Relaxed structures from a DFT study of gaseous GeCl2(NH2); name: amidodichlorogermanium

They can include metastable forms and fragments. An ion may have rearranged or come apart. Learned potentials proposed many of the starting structures.

The neutral form of GeCl2(NH2) (2 Cl, 1 Ge, 2 H and 1 N atoms, doublet), relaxed in ωB97X-D3(BJ):
6
pbc="F F F"
Ge -0.824 -0.31 0.187
Cl -1.86 1.57 -0.021
Cl -0.483 -0.729 2.275
N 0.83 -0.037 -0.538
H 0.843 0.297 -1.493
H 1.494 -0.789 -0.411

The cation of GeCl2(NH2) (2 Cl, 1 Ge, 2 H and 1 N atoms, charge +1, singlet), relaxed in ωB97X-D3(BJ):
6
pbc="F F F"
Ge -0.571 0.137 0.388
Cl -2.018 1.388 -0.335
Cl -0.778 -0.719 2.233
N 0.832 -0.199 -0.564
H 0.97 0.209 -1.479
H 1.565 -0.816 -0.243

The anion of GeCl2(NH2) (2 Cl, 1 Ge, 2 H and 1 N atoms, charge -1, singlet), relaxed in ωB97X-D3(BJ):
6
pbc="F F F"
Ge -0.94 0.436 0.567
Cl -1.699 -1.596 -0.228
Cl -0.787 1.526 -1.53
N 0.855 -0.173 0.674
H 1.496 0.612 0.606
H 1.075 -0.805 -0.089
